Relaxed structures from a DFT study of gaseous C5Me5; name: pentamethylcyclopentadienyl radical

They can include metastable forms and fragments. An ion may have rearranged or come apart. Learned potentials proposed many of the starting structures.

The neutral form of the molecule with SMILES C[C]1C(C)=C(C)C(C)=C1C (10 C and 15 H atoms, doublet), relaxed in ωB97X-D3(BJ):
25
pbc="F F F"
C -2.325 1.324 -0.18
C -1.02 0.605 -0.088
C 0.274 1.143 -0.384
C 0.536 2.55 -0.848
C 1.193 0.131 -0.16
C 2.679 0.167 -0.318
C 0.459 -1.084 0.292
C 1.143 -2.372 0.625
C -0.878 -0.783 0.33
C -2.034 -1.659 0.718
H -2.827 1.357 0.803
H -3.016 0.801 -0.864
H -2.205 2.357 -0.537
H 0.193 3.295 -0.11
H 0.019 2.77 -1.798
H 1.609 2.725 -1.013
H 3.019 -0.59 -1.046
H 3.185 -0.063 0.635
H 3.035 1.149 -0.661
H 1.704 -2.764 -0.242
H 0.428 -3.146 0.939
H 1.875 -2.238 1.441
H -2.591 -1.239 1.573
H -1.7 -2.667 1.004
H -2.754 -1.77 -0.111

The cation of the molecule with SMILES C[C]1C(C)=C(C)C(C)=C1C (10 C and 15 H atoms, charge +1, triplet), relaxed in ωB97X-D3(BJ):
25
pbc="F F F"
C 1.486 -2.261 0.259
C 0.687 -1.017 0.113
C 1.141 0.328 0.308
C 2.508 0.768 0.693
C 0.033 1.206 0.079
C 0.057 2.69 0.153
C -1.103 0.407 -0.268
C -2.46 0.925 -0.583
C -0.705 -0.967 -0.229
C -1.577 -2.135 -0.523
H 1.261 -2.973 -0.549
H 2.566 -2.063 0.266
H 1.229 -2.762 1.21
H 3.231 -0.056 0.683
H 2.866 1.563 0.019
H 2.491 1.197 1.711
H -0.889 3.088 0.549
H 0.185 3.111 -0.862
H 0.887 3.057 0.771
H -2.405 1.857 -1.165
H -3.063 0.192 -1.136
H -2.996 1.162 0.355
H -1.669 -2.267 -1.617
H -2.593 -1.983 -0.129
H -1.169 -3.066 -0.108

The anion of the molecule with SMILES C[C]1C(C)=C(C)C(C)=C1C (10 C and 15 H atoms, charge -1, singlet), relaxed in ωB97X-D3(BJ):
25
pbc="F F F"
C -2.255 1.438 0.456
C -0.992 0.652 0.213
C 0.302 1.173 -0.051
C 0.66 2.635 -0.156
C 1.183 0.074 -0.235
C 2.656 0.124 -0.549
C 0.433 -1.123 -0.086
C 1.013 -2.51 -0.199
C -0.912 -0.766 0.192
C -2.078 -1.688 0.442
H -2.796 1.099 1.362
H -2.981 1.366 -0.381
H -2.043 2.513 0.595
H 0.114 3.249 0.585
H 0.438 3.074 -1.151
H 1.736 2.804 0.027
H 2.895 -0.238 -1.571
H 3.255 -0.499 0.145
H 3.054 1.151 -0.479
H 1.506 -2.684 -1.177
H 0.238 -3.287 -0.092
H 1.781 -2.718 0.574
H -2.504 -1.572 1.46
H -1.79 -2.748 0.339
H -2.914 -1.514 -0.264

The neutral form of the molecule with SMILES CC1=C(C)C(C)=C(C)[C]1 (9 C and 12 H atoms, triplet), relaxed in ωB97X-D3(BJ):
21
pbc="F F F"
C 2.848 -0.775 0.42
C 1.368 -0.599 0.246
C 0.644 0.538 -0.052
C 1.154 1.926 -0.283
C -0.811 0.192 -0.115
C -1.869 1.206 -0.419
C -0.968 -1.155 0.145
C -2.219 -1.981 0.199
C 0.369 -1.619 0.362
H 3.384 0.173 0.269
H 3.092 -1.141 1.431
H 3.251 -1.507 -0.299
H 2.249 1.979 -0.199
H 0.872 2.289 -1.286
H 0.723 2.634 0.445
H -1.857 2.025 0.321
H -2.874 0.762 -0.417
H -1.704 1.667 -1.407
H -2.347 -2.449 1.188
H -2.194 -2.793 -0.546
H -3.111 -1.37 -0.001

The cation of the molecule with SMILES CC1=C(C)C(C)=C(C)[C]1 (9 C and 12 H atoms, charge +1, quartet), relaxed in ωB97X-D3(BJ):
21
pbc="F F F"
C 2.796 -0.72 0.559
C 1.334 -0.627 0.327
C 0.601 0.554 -0.048
C 1.209 1.891 -0.269
C -0.797 0.213 -0.162
C -1.885 1.153 -0.532
C -0.953 -1.186 0.141
C -2.218 -1.963 0.142
C 0.354 -1.637 0.426
H 3.348 -0.342 -0.317
H 3.081 -0.084 1.415
H 3.108 -1.751 0.766
H 2.009 1.828 -1.025
H 0.472 2.636 -0.593
H 1.685 2.247 0.661
H -1.916 2.001 0.174
H -2.867 0.666 -0.54
H -1.696 1.58 -1.533
H -2.047 -3.006 0.437
H -2.674 -1.947 -0.862
H -2.946 -1.508 0.834

The anion of the molecule with SMILES CC1=C(C)C(C)=C(C)[C]1 (9 C and 12 H atoms, charge -1, doublet), relaxed in ωB97X-D3(BJ):
21
pbc="F F F"
C 2.858 -0.488 -0.582
C 1.395 -0.517 -0.228
C 0.499 0.596 -0.252
C 0.913 1.996 -0.628
C -0.788 0.153 0.148
C -2.043 0.978 0.287
C -0.725 -1.247 0.431
C -1.869 -2.115 0.88
C 0.614 -1.602 0.199
H 3.039 -0.138 -1.618
H 3.447 0.18 0.079
H 3.297 -1.496 -0.497
H 1.435 2.03 -1.604
H 0.044 2.671 -0.708
H 1.604 2.454 0.109
H -2.39 1.059 1.338
H -2.891 0.553 -0.286
H -1.895 2.008 -0.078
H -2.305 -1.786 1.845
H -1.535 -3.158 1.014
H -2.704 -2.132 0.151

The neutral form of the molecule with SMILES C=C1C(C)=C(C)C(C)=C1C (10 C and 14 H atoms, singlet), relaxed in ωB97X-D3(BJ):
24
pbc="F F F"
C 2.681 0.299 -0.01
C 1.349 0.151 -0.004
C 0.6 -1.132 -0.094
C 1.269 -2.468 -0.204
C -0.72 -0.831 -0.055
C -1.893 -1.763 -0.11
C -0.886 0.652 0.06
C -2.235 1.302 0.124
C 0.336 1.236 0.09
C 0.694 2.688 0.197
H 3.145 1.288 0.06
H 3.352 -0.562 -0.083
H 0.536 -3.285 -0.257
H 1.922 -2.661 0.664
H 1.901 -2.526 -1.106
H -1.58 -2.813 -0.193
H -2.541 -1.534 -0.973
H -2.519 -1.666 0.794
H -2.83 1.069 -0.775
H -2.16 2.396 0.205
H -2.81 0.937 0.991
H 1.303 2.884 1.096
H 1.284 3.019 -0.674
H -0.201 3.323 0.255

The cation of the molecule with SMILES C=C1C(C)=C(C)C(C)=C1C (10 C and 14 H atoms, charge +1, doublet), relaxed in ωB97X-D3(BJ):
24
pbc="F F F"
C 2.708 0.301 -0.007
C 1.373 0.153 -0.004
C 0.622 -1.112 -0.092
C 1.25 -2.449 -0.203
C -0.754 -0.8 -0.054
C -1.898 -1.754 -0.114
C -0.912 0.614 0.054
C -2.237 1.294 0.123
C 0.362 1.222 0.088
C 0.682 2.664 0.2
H 3.173 1.289 0.063
H 3.379 -0.559 -0.081
H 0.515 -3.26 -0.247
H 1.919 -2.623 0.657
H 1.88 -2.494 -1.108
H -1.573 -2.799 -0.178
H -2.532 -1.533 -0.989
H -2.536 -1.641 0.777
H -2.84 1.042 -0.764
H -2.15 2.385 0.185
H -2.8 0.94 1.002
H 1.281 2.846 1.108
H 1.302 2.981 -0.656
H -0.214 3.294 0.239

The anion of the molecule with SMILES C=C1C(C)=C(C)C(C)=C1C (10 C and 14 H atoms, charge -1, doublet), relaxed in ωB97X-D3(BJ):
24
pbc="F F F"
C 2.722 0.247 -0.351
C 1.333 0.121 -0.171
C 0.622 -1.059 0.278
C 1.3 -2.354 0.626
C -0.744 -0.759 0.317
C -1.878 -1.664 0.72
C -0.922 0.608 -0.103
C -2.263 1.287 -0.189
C 0.335 1.146 -0.4
C 0.663 2.534 -0.876
H 3.17 1.184 -0.696
H 3.401 -0.588 -0.153
H 0.577 -3.124 0.944
H 2.031 -2.232 1.449
H 1.865 -2.77 -0.231
H -1.519 -2.668 0.998
H -2.618 -1.799 -0.094
H -2.442 -1.27 1.589
H -2.947 0.779 -0.898
H -2.169 2.332 -0.527
H -2.788 1.308 0.786
H 1.346 3.06 -0.181
H 1.169 2.526 -1.861
H -0.241 3.157 -0.979
